Relaxed structures from a DFT study of MoO2Cl2 adsorbed on bare β-Ga2O3(010)

They can include metastable forms and reference structures, such as a clean host or a free molecule. Learned potentials proposed many of the starting structures, and made any amorphous part.

A slab (Cl2Ga48MoO74), relaxed in r2SCAN+rVV10 with the first 40 atoms held:
125
Lattice="11.595 0 0 -2.9132 11.8541 0 0 0 29" pbc="T T F"
O 1.456 0.069 5.014
O 7.253 0.069 5.014
O 1.499 3.641 5.036
O 7.296 3.641 5.036
O 4.134 3.983 5
O 9.931 3.983 5
O -1.263 7.878 5.001
O 4.535 7.878 5.001
O 1.372 8.219 5.035
O 7.17 8.219 5.035
O 1.415 11.791 5.014
O 7.213 11.791 5.014
Ga 1.415 1.8 5.404
Ga 7.213 1.8 5.404
Ga -0.049 4.481 5.366
Ga 5.748 4.481 5.366
Ga 2.92 7.38 5.366
Ga 8.718 7.38 5.366
Ga 1.456 10.06 5.404
Ga 7.253 10.06 5.404
Ga 4.34 0.983 6.488
Ga 10.137 0.983 6.488
Ga 3.006 4.064 6.47
Ga 8.803 4.064 6.47
Ga -0.135 7.796 6.471
Ga 5.663 7.796 6.471
Ga -1.469 10.877 6.488
Ga 4.329 10.877 6.488
O 0.099 5.854 6.574
O 5.896 5.854 6.574
O 2.772 6.006 6.574
O 8.57 6.006 6.574
O 0.068 2.008 6.723
O 5.866 2.008 6.723
O 2.818 2.07 6.684
O 8.616 2.07 6.684
O 0.053 9.79 6.684
O 5.85 9.79 6.684
O 2.803 9.852 6.723
O 8.6 9.852 6.723
O -1.316 7.77 8.041
O 4.292 0.049 8.141
O 7.292 0.02 8.057
O 10.088 0.015 8.1
O 7.343 3.879 8.146
O 4.172 4.079 8.097
O 9.975 4.063 8.057
O 4.496 7.791 8.076
O 1.3 7.975 8.095
O 7.111 7.97 8.099
O -1.434 11.848 8.1
Ga 1.339 1.904 8.24
Ga 7.096 1.918 8.243
O 1.573 3.876 8.158
Ga 0.009 4.896 8.189
Ga 5.79 4.936 8.209
Ga 8.662 6.932 8.187
Ga 2.865 6.957 8.178
Ga 1.514 9.983 8.219
Ga 7.33 9.959 8.227
Ga -0.128 7.789 9.518
Ga 5.726 7.854 9.542
Ga 4.318 10.825 9.521
Ga 10.123 0.994 9.632
Ga 3.009 4.048 9.629
Ga 8.808 4.019 9.559
O 0.076 9.785 9.617
O 5.891 9.799 9.624
Ga -1.477 10.821 9.619
Ga 4.309 1.032 9.729
O 0.121 1.914 9.722
O 5.944 1.856 9.743
O 8.561 2.035 9.701
O 2.745 2.068 9.714
O 0.092 5.888 9.706
O 5.788 5.946 9.739
O 8.604 5.916 9.687
O 2.881 5.983 9.711
O 2.724 9.924 9.692
O 8.507 9.96 9.704
O -1.369 7.859 10.998
O 7.323 3.849 11.124
O 10.078 3.955 11.07
O 1.333 8.017 11.063
O 7.139 7.956 11.057
O 4.219 3.987 11.169
Ga 2.897 7.033 11.241
O 4.389 8.181 11.201
Ga 1.398 9.942 11.2
O 4.447 11.647 11.172
O -1.437 11.771 11.193
O 1.284 11.826 11.239
O 10.069 0.062 11.265
Ga 7.164 1.843 11.282
Ga 1.328 1.862 11.25
O 1.601 3.888 11.278
Ga 0.035 4.944 11.337
Ga 5.806 4.914 11.319
Ga 8.695 6.9 11.284
Ga 7.443 9.96 11.337
Ga 4.366 10.038 12.134
Ga 8.741 4.139 12.4
Ga -0.087 7.731 12.375
Ga 10.21 1.445 12.475
Ga 3.014 4.386 12.549
Ga 5.865 7.686 12.453
Ga -1.479 10.572 12.627
O 6.052 1.776 12.715
O 2.77 1.897 12.683
O 0.056 9.555 12.678
O 8.605 9.681 12.696
Ga 5.217 0.242 12.791
O 0.231 2.001 12.785
O 8.683 2.312 12.783
O 8.605 5.873 12.766
O -0.045 6.009 12.794
O 5.735 5.968 12.786
O 2.829 6.148 12.762
O 5.933 9.503 12.841
O 2.688 10.243 12.761
O -1.293 11.719 14.114
Mo 2.665 1.258 14.323
O 4.231 0.486 14.459
Cl 3.477 3.769 14.631
Cl 1.806 1.793 16.375

A slab (Cl2Ga48MoO74), relaxed in r2SCAN+rVV10 with the first 40 atoms held:
125
Lattice="11.595 0 0 -2.9132 11.8541 0 0 0 29" pbc="T T F"
O 1.456 0.069 5.014
O 7.253 0.069 5.014
O 1.499 3.641 5.036
O 7.296 3.641 5.036
O 4.134 3.983 5
O 9.931 3.983 5
O -1.263 7.878 5.001
O 4.535 7.878 5.001
O 1.372 8.219 5.035
O 7.17 8.219 5.035
O 1.415 11.791 5.014
O 7.213 11.791 5.014
Ga 1.415 1.8 5.404
Ga 7.213 1.8 5.404
Ga -0.049 4.481 5.366
Ga 5.748 4.481 5.366
Ga 2.92 7.38 5.366
Ga 8.718 7.38 5.366
Ga 1.456 10.06 5.404
Ga 7.253 10.06 5.404
Ga 4.34 0.983 6.488
Ga 10.137 0.983 6.488
Ga 3.006 4.064 6.47
Ga 8.803 4.064 6.47
Ga -0.135 7.796 6.471
Ga 5.663 7.796 6.471
Ga -1.469 10.877 6.488
Ga 4.329 10.877 6.488
O 0.099 5.854 6.574
O 5.896 5.854 6.574
O 2.772 6.006 6.574
O 8.57 6.006 6.574
O 0.068 2.008 6.723
O 5.866 2.008 6.723
O 2.818 2.07 6.684
O 8.616 2.07 6.684
O 0.053 9.79 6.684
O 5.85 9.79 6.684
O 2.803 9.852 6.723
O 8.6 9.852 6.723
O -1.322 7.761 8.038
O 4.292 0.032 8.1
O 7.276 0.009 8.08
O 10.079 0.034 8.117
O 1.577 3.871 8.143
O 7.36 3.885 8.142
O 4.174 4.074 8.103
O 9.981 4.067 8.06
O 4.502 7.787 8.072
O 1.308 7.973 8.097
O 7.111 7.969 8.117
O -1.419 11.848 8.112
Ga 1.327 1.903 8.2
Ga 7.125 1.918 8.237
Ga 0.016 4.894 8.18
Ga 5.801 4.926 8.214
Ga 8.655 6.916 8.204
Ga 2.873 6.954 8.179
Ga 1.53 9.967 8.224
Ga 7.332 9.967 8.227
Ga -0.136 7.796 9.513
Ga 4.321 1.051 9.625
Ga 8.828 4.018 9.575
Ga 3.015 4.066 9.633
Ga 5.709 7.841 9.564
O 0.089 9.774 9.605
O 5.928 9.827 9.643
Ga -1.454 10.813 9.643
Ga 4.343 10.8 9.555
Ga 10.087 1 9.673
O 0.102 1.917 9.678
O 5.914 1.935 9.709
O 2.749 2.077 9.709
O 8.547 2.064 9.7
O 0.094 5.895 9.688
O 8.603 5.907 9.72
O 2.856 5.975 9.711
O 2.735 9.94 9.706
O 8.516 9.992 9.69
O 5.804 5.909 9.752
O -1.362 7.836 10.988
Ga 1.341 1.826 11.095
O 10.104 3.911 11.091
O 1.352 8.05 11.085
O 7.122 7.988 11.08
O 4.417 8.1 11.078
O 4.512 11.783 11.131
O 1.281 11.851 11.092
O 7.311 3.81 11.241
O 1.585 3.873 11.222
O 4.194 3.994 11.231
Ga 2.908 7.055 11.23
Ga 1.412 9.975 11.204
O -1.388 11.774 11.219
Ga 7.035 1.862 11.281
Ga 0.019 4.97 11.309
Ga 8.668 6.933 11.319
Ga 7.449 9.993 11.307
O 10.153 0.154 11.351
Ga 5.797 4.936 11.373
Ga -0.091 7.766 12.37
Ga 5.751 7.765 12.406
Ga 4.343 10.476 12.405
Ga 8.782 4.127 12.465
Ga 2.906 4.465 12.528
Ga 10.394 1.531 12.595
O 8.656 9.649 12.591
O 0.05 9.599 12.666
Ga 4.797 0.444 12.791
O 6.012 1.726 12.785
O 0.546 1.88 12.774
O 8.678 5.871 12.775
O 0.036 6.031 12.766
O 5.786 6.04 12.801
O 2.892 6.211 12.791
O 5.833 9.595 12.818
O 2.607 10.48 12.834
Ga -1.475 10.657 12.753
O 8.873 2.36 12.988
O 3.13 0.762 13.525
O 2.687 3.416 14
Mo 2.106 1.844 14.638
Cl -1.951 11.381 14.854
Cl 0.038 2.51 15.539
O 2.898 1.719 16.095

A slab (Cl2Ga48MoO74), relaxed in r2SCAN+rVV10 with the first 40 atoms held:
125
Lattice="11.595 0 0 -2.9132 11.8541 0 0 0 29" pbc="T T F"
O 1.456 0.069 5.014
O 7.253 0.069 5.014
O 1.499 3.641 5.036
O 7.296 3.641 5.036
O 4.134 3.983 5
O 9.931 3.983 5
O -1.263 7.878 5.001
O 4.535 7.878 5.001
O 1.372 8.219 5.035
O 7.17 8.219 5.035
O 1.415 11.791 5.014
O 7.213 11.791 5.014
Ga 1.415 1.8 5.404
Ga 7.213 1.8 5.404
Ga -0.049 4.481 5.366
Ga 5.748 4.481 5.366
Ga 2.92 7.38 5.366
Ga 8.718 7.38 5.366
Ga 1.456 10.06 5.404
Ga 7.253 10.06 5.404
Ga 4.34 0.983 6.488
Ga 10.137 0.983 6.488
Ga 3.006 4.064 6.47
Ga 8.803 4.064 6.47
Ga -0.135 7.796 6.471
Ga 5.663 7.796 6.471
Ga -1.469 10.877 6.488
Ga 4.329 10.877 6.488
O 0.099 5.854 6.574
O 5.896 5.854 6.574
O 2.772 6.006 6.574
O 8.57 6.006 6.574
O 0.068 2.008 6.723
O 5.866 2.008 6.723
O 2.818 2.07 6.684
O 8.616 2.07 6.684
O 0.053 9.79 6.684
O 5.85 9.79 6.684
O 2.803 9.852 6.723
O 8.6 9.852 6.723
O 9.994 4.077 8.039
O 1.488 0.006 8.086
O 4.277 0.035 8.118
O 7.283 0.01 8.084
O 10.092 0.012 8.111
O 1.589 3.884 8.134
O 7.356 3.873 8.145
O 4.203 4.076 8.075
O -1.307 7.762 8.056
O 4.493 7.772 8.059
O 1.321 7.982 8.11
O 7.122 7.966 8.136
Ga 1.338 1.91 8.172
Ga 0.022 4.91 8.185
Ga 5.821 4.939 8.209
Ga 2.866 6.94 8.19
Ga 8.67 6.917 8.207
Ga 1.538 9.971 8.246
Ga 7.108 1.909 8.271
Ga 7.336 9.956 8.257
Ga 8.845 3.985 9.541
Ga -0.108 7.825 9.534
Ga 5.684 7.851 9.544
O 0.055 1.955 9.606
Ga 3.051 4.06 9.58
O 0.104 9.792 9.627
O 5.899 9.793 9.62
Ga -1.437 10.812 9.589
Ga 4.367 10.842 9.586
Ga 4.313 0.999 9.676
Ga 10.072 0.99 9.656
O 2.756 2.084 9.683
O 8.562 2.06 9.658
O 0.087 5.907 9.698
O 5.843 5.93 9.743
O 8.619 5.88 9.709
O 2.865 5.954 9.721
O 2.731 10.029 9.735
O 8.54 9.984 9.734
O 5.927 1.845 9.778
Ga 1.249 1.912 11.008
O -1.367 7.867 11.023
O 1.538 0.032 11.103
O 10.095 3.924 11.069
O 4.223 3.955 11.148
O 1.389 8.012 11.065
O 4.474 8 11.087
O 1.534 3.84 11.219
O 7.259 3.775 11.221
O 7.263 8.015 11.166
O 4.515 11.777 11.209
O 4.172 0.055 11.271
O 10.136 0.061 11.29
Ga 5.793 4.938 11.348
Ga 0 4.985 11.319
Ga 8.726 6.841 11.32
Ga 2.931 6.989 11.292
Ga 1.604 9.977 11.344
Ga 7.002 1.817 11.426
Ga 7.578 9.967 11.423
Ga -0.043 7.784 12.35
Ga 8.746 4.048 12.392
Ga 5.834 7.743 12.398
Ga 4.405 10.377 12.398
Ga 2.933 4.269 12.503
Ga -1.257 10.769 12.607
Ga 10.171 1.185 12.736
O 0.324 1.872 12.69
O 0.13 9.596 12.667
Ga 4.232 1.141 12.764
O 8.694 2.227 12.786
O 8.697 5.784 12.783
O 2.909 6.012 12.792
O 5.82 6.017 12.796
O 0.02 6.056 12.771
O 5.972 9.585 12.786
O 2.78 9.919 12.78
O 8.749 10.038 12.825
O 5.878 1.74 12.889
O 3.054 2.558 13.292
O 2.538 0.301 13.704
Mo 1.49 1.738 14.326
Cl 1.171 4.019 14.627
Cl 10.825 0.585 14.85
O 1.68 1.494 15.968

A slab (Cl2Ga48MoO74), relaxed in r2SCAN+rVV10 with the first 40 atoms held:
125
Lattice="11.595 0 0 -2.9132 11.8541 0 0 0 29" pbc="T T F"
O 1.456 0.069 5.014
O 7.253 0.069 5.014
O 1.499 3.641 5.036
O 7.296 3.641 5.036
O 4.134 3.983 5
O 9.931 3.983 5
O -1.263 7.878 5.001
O 4.535 7.878 5.001
O 1.372 8.219 5.035
O 7.17 8.219 5.035
O 1.415 11.791 5.014
O 7.213 11.791 5.014
Ga 1.415 1.8 5.404
Ga 7.213 1.8 5.404
Ga -0.049 4.481 5.366
Ga 5.748 4.481 5.366
Ga 2.92 7.38 5.366
Ga 8.718 7.38 5.366
Ga 1.456 10.06 5.404
Ga 7.253 10.06 5.404
Ga 4.34 0.983 6.488
Ga 10.137 0.983 6.488
Ga 3.006 4.064 6.47
Ga 8.803 4.064 6.47
Ga -0.135 7.796 6.471
Ga 5.663 7.796 6.471
Ga -1.469 10.877 6.488
Ga 4.329 10.877 6.488
O 0.099 5.854 6.574
O 5.896 5.854 6.574
O 2.772 6.006 6.574
O 8.57 6.006 6.574
O 0.068 2.008 6.723
O 5.866 2.008 6.723
O 2.818 2.07 6.684
O 8.616 2.07 6.684
O 0.053 9.79 6.684
O 5.85 9.79 6.684
O 2.803 9.852 6.723
O 8.6 9.852 6.723
O 9.991 4.08 8.044
O -1.307 7.768 8.04
O 4.483 7.787 8.04
O 1.482 0.002 8.114
O 10.088 0.038 8.12
O 4.283 0.052 8.126
O 7.37 3.873 8.111
O 4.186 4.031 8.071
O 1.325 7.998 8.126
O 7.1 7.973 8.084
O 4.364 11.839 8.115
Ga 1.315 1.9 8.21
O 1.567 3.857 8.166
Ga 0.017 4.913 8.193
Ga 5.811 4.89 8.181
Ga 2.867 6.943 8.174
Ga 8.658 6.939 8.191
Ga 1.547 9.994 8.248
Ga 7.33 9.975 8.221
Ga 7.114 1.893 8.252
Ga 8.809 4.05 9.533
Ga -0.124 7.832 9.516
Ga 5.702 7.799 9.509
Ga 3.049 4.012 9.585
O 0.091 9.814 9.634
O 5.934 9.829 9.643
Ga -1.466 10.831 9.641
Ga 4.318 1.041 9.685
Ga 10.052 1.001 9.681
O 0.067 1.91 9.696
O 5.913 1.926 9.737
O 2.716 2.061 9.739
O 8.546 2.084 9.673
O 0.124 5.915 9.701
O 2.808 5.902 9.67
O 5.766 5.866 9.701
O 8.613 5.946 9.704
O 8.53 9.958 9.681
Ga 4.367 10.836 9.659
O 2.733 10.02 9.757
O 4.409 7.978 10.936
O 10.08 3.986 11.018
O -1.318 7.846 11.009
O 7.079 7.909 10.997
Ga 1.219 1.827 11.139
O 7.289 3.887 11.141
O 1.386 8.082 11.081
O 4.138 0.03 11.203
O 7.467 0.01 11.205
O 4.127 3.986 11.221
Ga 2.894 7.016 11.158
Ga 7.329 9.9 11.244
O 10.165 0.063 11.306
Ga 7.103 1.937 11.322
Ga 5.749 4.928 11.33
Ga -0.006 4.974 11.312
Ga 8.674 6.984 11.313
Ga 1.499 10.011 11.27
O -1.444 11.787 11.275
O 1.474 3.741 11.398
Ga 5.67 7.712 12.318
Ga 8.761 4.193 12.36
Ga -0.017 7.732 12.366
Ga 2.873 4.466 12.54
O 8.567 9.463 12.514
O 5.799 9.517 12.634
Ga -1.547 10.402 12.608
O 8.746 2.395 12.712
O 2.85 6.222 12.737
O 0.092 9.569 12.699
Ga 4.535 10.803 12.728
Ga 10.053 1.158 12.785
O 5.974 1.869 12.766
O 8.682 5.913 12.768
O 0.047 6.006 12.786
O 5.735 6.003 12.777
Ga 4.868 0.504 12.852
O 2.725 10.604 12.924
O 0.298 1.716 13.024
O 3.337 0.851 13.878
O -1.819 11.256 14.278
Mo 1.619 1.084 14.367
Cl 5.967 11.836 14.368
Cl 2.519 3.624 14.508
O 1.354 1.439 15.981
